Relaxed structures: FrZnI3

Films of FrZnI3 were cut with (010) or (110) faces. Each has the bulk's composition, and bare surfaces. Indices refer to the conventional cell of the ordered crystal (Cmc21). The in-plane lattice was held at the bulk's, and all atoms relaxed.

FrZnI3 (Cmc21), relaxed in HSE06 (VASP):
{"group": "Cmc2_1", "cell": {"a": 8.535, "b": 16.469, "c": 7.088}, "sites": [["Fr", "4a", 0, 0.1482, 0.5044], ["I", "4a", 0, 0.4215, 0.9917], ["I", "8b", 0.2423, 0.1462, 0.0127], ["Zn", "4a", 0, 0.4254, 0.6094]]}

The (010) surface of FrZnI3 (Cmc21), 14.7 Å film, relaxed in HSE06 (VASP):
20
Lattice="7.0899 0 0 0 8.5351 0 0 0 24.6343" pbc="T T F"
I 3.455 2.274 6.135
I 3.455 6.261 6.135
Fr 7.054 4.268 6.683
I 0.046 0 6.959
Zn 2.786 0 7.122
Zn 6.265 0 9.458
I 3.591 0 9.696
I 7.023 2.221 10.583
Fr 3.531 4.268 10.641
I 7.023 6.314 10.583
Fr 7.076 0 13.993
I 3.478 2.046 14.052
I 3.478 6.489 14.052
I 0.046 4.268 14.938
Zn 2.72 4.268 15.176
Zn 6.331 4.268 17.512
I 3.591 4.268 17.675
Fr 3.509 0 17.952
I 7 1.993 18.499
I 7 6.542 18.499

The (110) surface of FrZnI3 (Cmc21), 14.5 Å film, relaxed in HSE06 (VASP):
20
Lattice="9.2735 0 0 0 7.0899 0 0 0 26.2106" pbc="T T F"
I 3.754 3.524 6.345
Fr 7.52 3.486 7.218
I 8.297 7.005 8.639
I 3.4 0.072 8.694
Zn 3.442 2.764 8.771
I 1.163 3.629 9.882
Zn 1.22 6.346 9.904
I 5.295 3.395 10.51
Fr 6.47 7.016 12.263
I 1.225 6.994 12.404
I 7.778 3.449 13.806
Fr 2.533 3.471 13.948
I 3.708 6.94 15.7
I 7.84 0.084 16.329
Zn 7.783 2.801 16.306
Zn 5.56 6.309 17.44
I 5.603 3.617 17.517
I 0.706 3.46 17.571
Fr 1.483 7.031 18.993
I 5.248 7.069 19.866

The (110) surface of FrZnI3 (Cmc21), 14.5 Å film, relaxed in PBEsol (VASP):
20
Lattice="8.4683 0 0 0 6.9189 0 0 0 26.2106" pbc="T T F"
I 3.147 3.444 6.421
Fr 7.017 3.432 7.1
I 7.46 6.867 8.682
Zn 3.109 2.648 8.845
I 3.273 6.917 8.758
Zn 1.109 6.128 9.974
I 0.93 3.463 10.112
I 5.025 3.401 10.415
Fr 5.72 6.906 12.222
I 1.226 6.876 12.431
I 6.995 3.416 13.779
Fr 2.501 3.447 13.989
I 3.195 6.861 15.796
I 7.291 0.003 16.099
Zn 7.112 2.668 16.237
Zn 5.112 6.108 17.365
I 0.761 3.408 17.528
I 4.948 3.457 17.453
Fr 1.204 6.891 19.11
I 5.074 6.903 19.789

The (110) surface of FrZnI3 (Cmc21), 14.5 Å film, relaxed in r2SCAN (VASP):
20
Lattice="8.6634 0 0 0 7.0667 0 0 0 26.2106" pbc="T T F"
I 3.221 3.489 6.296
Fr 7.204 3.483 6.952
I 7.678 6.996 8.58
I 3.321 0.036 8.671
Zn 3.187 2.715 8.741
Zn 1.145 6.285 9.89
I 0.997 3.583 10.006
I 5.125 3.452 10.32
Fr 5.853 7.035 12.207
I 1.261 7.01 12.369
I 7.149 3.477 13.842
Fr 2.558 3.502 14.003
I 3.285 6.986 15.891
I 7.413 0.05 16.205
Zn 7.265 2.751 16.32
I 5.09 3.569 17.54
Zn 5.223 6.249 17.47
I 0.732 3.462 17.631
Fr 1.206 7.016 19.259
I 5.189 7.023 19.915
